Relaxed structures: amorphous Al71Ti29 oxide

A learned potential made each cell by melting and quenching, and DFT then relaxed it at 0 K.

A cell of the glass, with its volume free (Al26O61Ti11), relaxed in r2SCAN+rVV10:
98
Lattice="10.1221 0 0 0 10.1221 0 0 0 10.1221" pbc="T T T"
O 6.545 7.557 0.005
O 3.074 9.014 0.032
O 4.838 2.222 0.187
O 5.429 9.878 0.225
O 2.076 1.38 0.299
O 9.858 1.959 0.281
O 7.568 3.629 0.339
Al 3.77 0.619 0.545
Al 1.282 3.064 0.763
Ti 5.476 4.023 0.755
Ti 0.349 0.253 0.854
O 0.046 4.455 0.888
O 8.729 9.375 0.942
O 4.013 4.932 0.968
Al 9.313 7.723 1.132
Al 7.051 9.979 1.095
Ti 2.392 7.35 1.187
O 4.341 7.537 1.381
O 0.854 8.312 1.388
Al 8.504 4.669 1.676
O 6.735 5.351 1.678
Ti 5.914 6.966 2.006
O 3.784 0.729 2.308
O 2.257 3.257 2.309
O 8.997 6.475 2.35
O 6.682 8.596 2.507
O 0.481 0.638 2.56
O 6.918 0.904 2.58
O 5.326 3.193 2.566
O 1.929 6.179 2.771
Al 3.764 2.424 2.878
O 8.343 3.445 3.04
Al 6.833 2.551 3.209
O 2.974 8.483 3.332
O 5.025 6.382 3.561
Al 1.769 4.289 3.68
Al 6.477 9.805 3.793
Al 3.371 0.019 3.945
O 0.093 4.833 3.924
Ti 10.111 6.665 3.93
Ti 3.091 6.924 4.132
O 9.521 8.581 4.128
Al 0.155 0.114 4.204
O 3.577 1.816 4.503
Al 9.506 3.204 4.525
O 3.108 4.851 4.658
O 4.976 9.646 4.741
O 1.158 2.956 4.845
O 1.792 0.175 4.909
O 9.213 1.406 4.897
O 6.563 2.235 4.905
Al 5.548 6.234 5.209
O 1.472 7.061 5.164
O 7.457 9.829 5.302
O 6.686 7.504 5.41
O 9.053 6.45 5.518
Al 2.212 1.797 5.684
O 4.164 7.188 5.805
Ti 8.409 8.227 5.787
O 8.586 3.694 5.967
Ti 7.646 1.728 6.202
O 5.376 4.776 6.189
Al 3.573 4.414 6.28
Ti 5.824 9.075 6.437
O 10.002 8.901 6.66
Al 0.956 7.472 6.802
O 3.148 2.848 6.886
Al 9.039 5.078 6.982
O 6.145 0.641 7.151
O 1.56 1.069 7.42
O 2.968 5.504 7.49
Al 3.694 7.167 7.521
O 2.319 8.269 7.541
O 7.62 8.385 7.545
Al 0.011 0.197 7.694
O 8.884 1.347 7.708
Al 6.225 4.421 7.711
O 0.24 6.129 7.658
O 7.472 5.663 7.794
O 6.875 2.796 7.916
O 4.912 8.594 7.901
Al 2.598 2.216 8.467
O 9.48 4.056 8.493
Al 2.368 9.648 8.63
O 3.742 0.797 8.66
Al 7.635 7.137 8.819
Ti 5.791 1.308 8.925
O 5.036 4.357 8.95
O 4.17 6.748 9.144
Ti 8.539 2.633 9.247
O 0.633 9.617 9.166
Al 3.36 5.16 9.333
O 2.174 3.685 9.4
Al 0.23 5.442 9.414
O 7.338 1.068 9.829
O 9.083 6.742 9.806
Al 4.861 8.214 9.814
O 1.803 6.213 10.016

A cell of the glass, with its volume free (Al28O64Ti11), relaxed in r2SCAN+rVV10:
103
Lattice="10.3717 0 0 0 10.3717 0 0 0 10.3717" pbc="T T T"
Al 0.615 3.992 0.133
O 3.351 4.922 0.088
Al 2.054 0.495 0.157
O 9.829 2.562 0.155
O 0.353 10.357 0.309
O 6.505 8.643 0.643
Al 4.812 9.349 0.668
O 2.596 2.068 0.817
Al 3.788 3.387 0.823
O 5.575 3.386 0.831
Al 8.961 6.252 0.864
Al 3.707 6.432 0.895
O 2.999 9.651 0.909
Al 7.354 10.031 1.341
Ti 9.694 1.141 1.381
Al 6.1 4.98 1.649
O 5.71 0.306 1.77
O 1.087 4.331 1.78
O 7.873 5.205 1.78
O 2.26 7.017 1.766
O 8.04 1.235 2.225
O 9.877 6.874 2.209
O 4.814 6.094 2.252
O 8.676 9.272 2.288
Al 2.641 8.642 2.44
O 0.538 1.558 2.515
Al 1.017 5.932 2.508
O 4.445 8.711 2.512
O 3.607 3.594 2.616
Ti 2.252 2.272 2.863
O 6.837 7.526 3.279
O 1.363 9.499 3.287
O 3.365 0.942 3.438
O 6.259 4.275 3.384
Ti 5.005 0.131 3.482
Al 7.97 4.74 3.494
Ti 8.619 7.98 3.517
O 8.852 3.28 3.804
Al 7.899 1.781 3.884
Al 4.595 4.242 3.949
Ti 5.117 7.477 3.923
O 1.192 5.749 4.262
O 2.93 7.85 4.34
O 6.25 1.459 4.408
O 1.489 2.857 4.431
O 8.614 6.055 4.429
O 10.19 7.929 4.655
O 5.277 9.249 4.736
O 4.194 5.732 4.763
Ti 1.352 8.859 4.931
Al 10.139 2.822 5.067
O 4.15 3.027 5.197
O 8.988 1.383 5.275
Al 2.579 6.219 5.28
O 8.158 9.058 5.261
Ti 10.059 6.197 5.616
O 6.071 7.043 5.695
O 10.023 4.41 5.824
Al 5.611 2.286 5.875
Al 2.532 2.873 5.929
O 6.396 3.86 6.099
O 0.509 10.073 6.196
O 1.539 7.308 6.295
Al 9.054 10.293 6.272
O 2.89 1.186 6.553
O 0.816 2.491 6.695
O 2.353 4.575 6.676
Ti 7.197 8.161 6.662
Ti 6.189 5.489 6.811
O 8.268 6.743 6.973
O 5.567 1.089 7.176
Al 1.181 0.895 7.379
Al 0.579 4.155 7.462
O 3.702 8.912 7.467
O 7.787 9.915 7.568
O 4.583 5.755 7.705
O 0.058 5.953 7.671
Ti 3.93 0.241 7.845
Al 1.118 7.323 8.033
O 9.844 0.921 8.208
O 9.333 3.814 8.18
O 6.069 7.788 8.214
O 7.133 4.972 8.334
Al 4.198 7.452 8.368
Al 6.672 0.555 8.639
Al 3.102 4.828 8.553
Al 8.86 5.631 8.593
O 0.112 8.574 8.59
O 4.43 3.402 8.735
O 2.567 6.652 8.694
O 2.239 0.554 8.799
O 7.195 2.26 9.001
Al 8.979 2.339 8.955
O 1.554 3.899 8.986
Al 9.635 9.847 9.322
O 5.115 0.023 9.426
Ti 6.021 3.814 9.392
O 8.235 6.993 9.801
Al 6.486 7.297 9.9
O 8.16 0.135 10.133
O 9.903 5.309 10.147
O 4.422 7.674 10.173
O 5.998 5.616 10.343

A cell of the glass, with its volume free (Al26O61Ti11), relaxed in r2SCAN+rVV10:
98
Lattice="10.2581 0 0 0 10.2581 0 0 0 10.2581" pbc="T T T"
Al 8.544 5.894 0.17
O 6.543 9.378 0.23
O 7.177 1.721 0.345
O 10.187 9.177 0.44
O 7.33 4.628 0.482
Ti 1.082 4.935 0.469
O 5.604 6.767 0.593
O 2.439 8.126 0.627
O 10.179 6.724 0.652
O 1.874 0.61 0.793
Al 3.336 9.789 0.915
Al 4.484 5.415 1.095
Ti 10.094 0.769 1.159
Ti 6.867 3.26 1.444
O 4.607 0.833 1.451
O 8.008 7.106 1.496
Ti 6.729 0.139 1.635
O 2.726 5.573 1.603
O 5.08 3.77 1.71
Ti 9.439 8.183 1.838
O 8.585 10.112 1.913
O 0.496 4.486 2.155
Al 6.316 7.212 2.19
O 3.799 8.918 2.396
O 0.079 1.742 2.619
Ti 2.768 7.411 2.555
Ti 4.429 1.974 2.825
O 2.629 2.459 2.847
O 8.065 3.573 2.829
O 4.695 6.433 2.811
O 0.974 8.107 2.761
O 6.253 8.943 2.795
O 6.402 1.81 2.972
Ti 2.393 4.448 3.298
Al 9.635 4.085 3.498
O 6.958 6.331 3.69
O 9.011 8.373 3.777
Al 4.877 9.147 3.93
Al 1.318 1.89 3.999
O 2.205 6.165 4.005
O 4.247 0.587 4.129
O 4.007 4.112 4.07
O 1.352 0.098 4.21
Al 0.373 8.935 4.212
Al 7.509 2.535 4.36
O 1.055 3.684 4.446
Ti 5.47 5.31 4.402
O 9.503 5.584 4.494
Al 8.353 6.905 4.596
O 3.315 8.352 4.697
O 9.094 3.097 5.028
Al 2.909 0.045 5.214
O 7.299 0.993 5.284
O 6.546 3.819 5.276
O 5.79 8.904 5.49
O 2.301 1.725 5.622
Al 2.062 6.975 5.57
O 5.052 6.333 5.669
O 0.821 8.238 5.736
Al 10.125 4.439 5.933
O 8.04 7.582 6.193
Ti 7.384 9.817 6.252
O 1.165 5.609 6.422
Al 4.566 7.939 6.475
O 3.629 9.698 6.736
O 9.163 9.97 6.728
Al 7.267 4.024 6.905
Al 2.084 2.665 7.049
O 8.729 5.015 7.006
O 3.083 7.041 7.026
Al 0.113 8.866 7.231
O 0.44 3.245 7.333
O 3.146 4.031 7.457
Al 8.555 6.675 7.588
Al 2.354 5.608 7.731
O 6.036 4.863 7.817
O 6.632 0.067 8.005
O 7.917 2.73 8.036
O 5.418 7.74 8.115
O 9.936 7.515 8.237
Al 2.914 10.11 8.226
O 2.362 1.505 8.358
Al 4.644 3.906 8.402
O 1.417 9.225 8.398
O 5.169 2.323 8.672
Al 9.534 3.16 8.674
Al 6.732 1.666 8.842
Al 5.656 9.211 9.015
Al 5.858 6.247 9.086
O 7.643 6.588 9.062
O 1.735 6.106 9.284
O 4.034 9.744 9.505
O 4.379 5.171 9.575
O 9.696 4.575 9.739
Ti 1.032 7.831 9.725
O 10.152 1.87 9.846
Al 1.722 1.922 9.916
O 2.071 3.556 10.208

A cell of the glass, with its volume free (Al28O64Ti11), relaxed in r2SCAN+rVV10:
103
Lattice="10.2799 0 0 0 10.2799 0 0 0 10.2799" pbc="T T T"
Ti 9.637 9.665 0.045
Ti 0.1 4.966 0.227
Al 7.285 4.253 0.445
O 4.02 4.859 0.44
O 3.202 2.028 0.474
O 7.983 0.097 0.566
O 6.462 5.858 0.913
Al 7.071 7.48 0.971
O 5.748 8.708 1.01
Al 2.915 3.682 1.078
O 0.192 8.371 1.097
Al 8.503 1.737 1.225
O 10.153 1.053 1.269
O 1.222 3.963 1.303
O 8.905 3.566 1.471
O 6.13 3.54 1.623
Ti 4.048 8.282 1.629
O 2.968 9.691 1.889
Al 3.437 1.057 1.951
Al 5.064 5.091 1.969
O 9.928 5.862 1.959
O 4.054 6.614 2.431
O 7.987 7.734 2.431
Al 9.859 7.532 2.602
O 5.031 1.07 2.739
O 3.712 3.816 2.691
O 7.699 1.544 2.784
Al 0.586 1.195 2.878
Al 6.167 2.414 2.901
Ti 9.791 4.203 2.95
O 2.225 1.758 3.113
O 1.331 7.591 3.4
O 5.819 5.442 3.6
O 4.772 8.617 3.637
O 10.071 10.146 3.736
O 9.967 2.421 3.827
Al 2.575 3.34 3.954
O 8.39 4.354 3.986
O 1.269 4.597 3.997
Al 5.46 10.15 3.995
Al 8.486 0.661 4.096
Al 4.902 6.909 4.118
Al 7.663 8.009 4.178
O 7.18 9.731 4.252
O 9.368 7.779 4.391
Ti 1.781 6.312 4.538
O 6.181 2.87 4.596
Al 6.599 4.653 4.948
O 3.548 6.195 5.09
Ti 0.62 8.92 5.071
O 6.453 7.212 5.209
O 4.75 0.706 5.398
O 2.247 9.605 5.403
O 3.25 3.251 5.567
Ti 8.997 3.12 5.668
O 8.453 1.265 5.755
Al 4.91 2.585 5.867
O 0.991 7.175 5.918
O 7.961 4.749 6.111
O 5.335 4.436 6.276
Al 3.751 9.811 6.252
O 0.23 3.216 6.457
Al 3.706 5.113 6.542
O 10.241 9.773 6.54
O 4.523 8.287 6.571
Al 6.238 7.902 6.933
O 7.872 8.728 7.004
O 1.941 5.112 7.063
Al 8.598 0.104 7.166
O 5.12 2.068 7.573
O 8.138 2.985 7.636
Al 1.011 6.536 7.646
Al 1.603 3.441 7.694
O 9.502 6.236 7.694
O 1.917 1.662 7.91
Ti 7.948 5.071 7.916
O 6.992 6.566 7.911
O 4.193 6.121 8.049
O 3.389 10.14 7.992
O 2.055 8.01 8.081
Ti 1.29 10.089 8.05
O 7.205 0.539 8.23
Al 8.588 7.667 8.279
Al 3.886 7.917 8.4
O 3.335 3.559 8.514
O 9.723 0.784 8.575
Al 6.609 2.229 8.618
O 5.59 8.574 8.672
Ti 3.702 1.646 8.805
Al 9.339 2.477 8.843
O 10.077 8.587 8.77
O 0.382 3.6 9.063
O 6.233 4.055 9.097
Al 4.587 4.77 9.097
O 1.031 6.274 9.636
Ti 6.417 9.853 9.691
O 5.358 1.064 9.809
O 8.599 5.063 9.767
O 1.422 9.918 9.833
O 7.984 8.165 9.893
O 7.904 2.462 9.979
Al 1.498 8.038 9.956
O 3.304 7.871 10.214

A cell of the glass, with its volume free (Al26O61Ti11), relaxed in r2SCAN+rVV10:
98
Lattice="10.3182 0 0 0 10.3182 0 0 0 10.3182" pbc="T T T"
O 3.985 3.03 0.245
Ti 7.596 6.204 0.201
Al 2.323 6.647 0.328
O 7.017 4.371 0.358
O 6.251 7.572 0.596
Al 5.122 1.751 0.704
O 1.149 2.39 0.735
O 7.612 10.217 0.773
O 8.812 2.327 0.935
O 8.734 7.875 1.177
Ti 3.11 9.812 1.154
O 0.712 6.811 1.268
O 3.576 6.448 1.565
O 3.803 1.143 1.804
O 8.481 5.441 1.825
O 6.307 2.361 1.891
Ti 2.669 2.803 1.874
Ti 7.837 3.557 1.915
Al 5.052 7.323 1.876
Al 10.267 1.987 2.052
O 2.055 4.499 2.214
Al 8.427 9.447 2.162
O 1.81 9.511 2.238
O 4.612 8.968 2.275
O 9.755 0.31 2.378
Ti 9.557 6.736 2.606
O 4.14 3.547 3.021
O 1.517 1.898 3.116
O 9.569 3.314 3.088
Ti 3.476 5.305 3.075
O 5.412 6.188 3.165
O 7.105 9.246 3.44
O 9.496 8.462 3.493
Al 0.557 9.628 3.508
Al 5.62 2.781 3.599
Al 5.396 9.725 3.645
O 6.943 3.959 3.698
O 0.373 5.997 3.901
O 5.504 1.095 4.064
O 8.002 6.653 4.112
Al 0.021 4.312 4.333
Al 6.634 5.597 4.287
O 3.008 6.103 4.587
O 1.591 8.593 4.72
Al 7.947 8.308 4.778
O 0.244 0.445 4.883
Al 1.321 1.863 4.886
Al 1.486 6.86 5.023
O 1.492 3.634 5.107
O 4.263 9.565 5.073
O 4.87 2.985 5.448
Al 4.484 1.247 5.524
O 2.718 1.082 5.679
O 9.287 4.427 5.732
O 6.319 8.123 5.796
Al 2.375 9.6 5.942
O 5.898 5.498 5.982
O 8.768 9.293 6.014
Al 4.664 4.322 6.529
Ti 9.743 0.272 6.632
O 8.076 1.565 6.615
O 0.268 2.189 6.563
O 0.856 6.512 6.606
Al 9.005 3.031 6.804
Ti 5.005 9.041 6.798
O 8.361 6.819 6.916
O 5.343 0.6 6.995
Al 1.553 3.471 6.966
O 3 4.692 7.072
O 3.263 8.684 7.247
O 1.062 9.824 7.242
Al 9.505 5.516 7.255
Ti 6.679 6.77 7.263
Al 6.835 1.116 7.762
O 8.228 4.126 7.918
O 0.523 4.538 7.976
Al 1.8 5.827 8.015
O 5.127 3.776 8.165
O 5.844 8.276 8.284
O 2.291 2.634 8.389
O 7.581 10.133 8.684
O 9.833 1.355 8.906
Al 6.774 3.971 8.928
O 6.545 5.857 8.863
Ti 1.676 9.079 8.93
Al 3.537 3.792 9.048
O 1.236 7.127 9.116
O 6.906 2.148 9.227
Al 1.175 1.704 9.432
O 9.008 6.382 9.425
O 2.816 5.349 9.492
O 0.084 9.183 9.73
O 2.253 0.308 9.802
Al 8.377 1.137 9.932
Ti 6.409 9.287 9.913
O 5.125 0.164 10.133
Al 10.083 7.539 10.223
O 3.007 8.323 10.278

A cell of the glass, with its volume free (Al28O64Ti11), relaxed in r2SCAN+rVV10:
103
Lattice="10.2619 0 0 0 10.2619 0 0 0 10.2619" pbc="T T T"
Ti 6.198 1.646 0.096
Al 3.29 1.904 0.087
O 4.529 0.567 0.215
Al 1.43 4.032 0.309
Al 8.879 2.529 0.388
O 7.255 3.284 0.404
O 3.346 6.063 0.353
O 9.952 3.926 0.515
O 0.805 9.885 0.635
O 4.647 2.972 0.84
O 5.759 5.404 0.795
Al 7.45 4.977 0.974
O 5.323 8.64 1.229
O 1.99 2.413 1.255
Al 8.15 8.312 1.354
Al 5.434 6.917 1.591
O 6.269 1.352 1.929
O 1.686 4.846 1.865
O 7.168 7.017 1.971
O 2.101 7.986 2.022
Al 0.67 8.933 2.077
O 9.004 2.14 2.221
O 9.575 7.775 2.247
O 7.662 9.688 2.266
O 8.491 5.011 2.433
Ti 2.619 6.365 2.437
Al 5.783 9.939 2.5
Al 4.942 2.46 2.636
Al 1.996 3.344 2.778
O 4.463 6.326 2.938
Al 8.743 0.597 3.032
O 4.351 0.857 3.24
Al 9.175 3.608 3.238
O 6.028 3.69 3.343
O 0.183 10.173 3.266
O 3.603 3.529 3.435
Ti 8.344 6.713 3.524
O 0.6 3.306 3.859
O 5.372 8.963 3.994
Ti 5.006 4.866 4.109
O 2.079 6.127 4.111
O 6.663 6.094 4.442
O 8.045 0.739 4.623
Al 4.087 10.081 4.603
O 8.203 3.676 4.701
O 7.943 8.143 4.66
O 2.554 9.169 4.676
O 9.482 5.895 4.786
Al 1.059 10.163 4.815
O 1.886 1.374 5.34
Al 6.115 7.826 5.25
Al 0.893 5.966 5.35
Al 0.886 2.839 5.61
Al 7.856 2.222 5.697
Al 8.253 9.566 5.787
O 10.044 9.561 5.839
O 6.051 1.946 5.927
O 4.879 4.835 5.961
Ti 7.97 5.173 6.019
O 9.6 2.218 6.103
O 1.352 4.484 6.17
O 4.425 7.553 6.17
Al 2.764 8.221 6.198
O 1.205 7.348 6.335
O 6.498 9.283 6.295
O 4.161 0.267 6.385
O 6.735 6.498 6.831
O 7.333 3.733 6.947
O 3.578 2.859 7.033
Ti 5.877 0.526 7.148
Al 2.646 1.16 7.111
O 7.971 0.74 7.248
Ti 5.491 3.409 7.196
O 1.978 9.553 7.22
Al 0.268 8.592 7.302
O 1.29 2.431 7.526
O 9.056 5.602 7.461
Al 4.934 6.305 7.456
O 8.659 8.372 7.518
Ti 2.467 4.176 7.695
Al 9.895 1.752 7.757
O 3.125 6.018 7.853
O 10.124 0.097 8.467
O 5.624 2.065 8.492
O 5.163 4.731 8.513
Ti 7.621 7.017 8.49
O 9.197 2.92 8.811
O 5.764 7.406 8.866
O 0.895 7.888 8.911
Ti 8.245 9.943 8.863
O 6.247 9.972 8.933
O 2.621 0.944 8.977
Al 9.542 4.702 9.025
O 1.075 5.144 9.1
Al 2.319 6.803 9.274
O 3.252 8.483 9.446
Ti 1.68 9.627 9.368
O 2.927 3.604 9.538
O 8.21 5.725 9.773
Al 4.902 9.073 9.807
O 8.132 8.379 9.9
O 8.112 0.952 10.188
Al 4.439 4.617 10.185
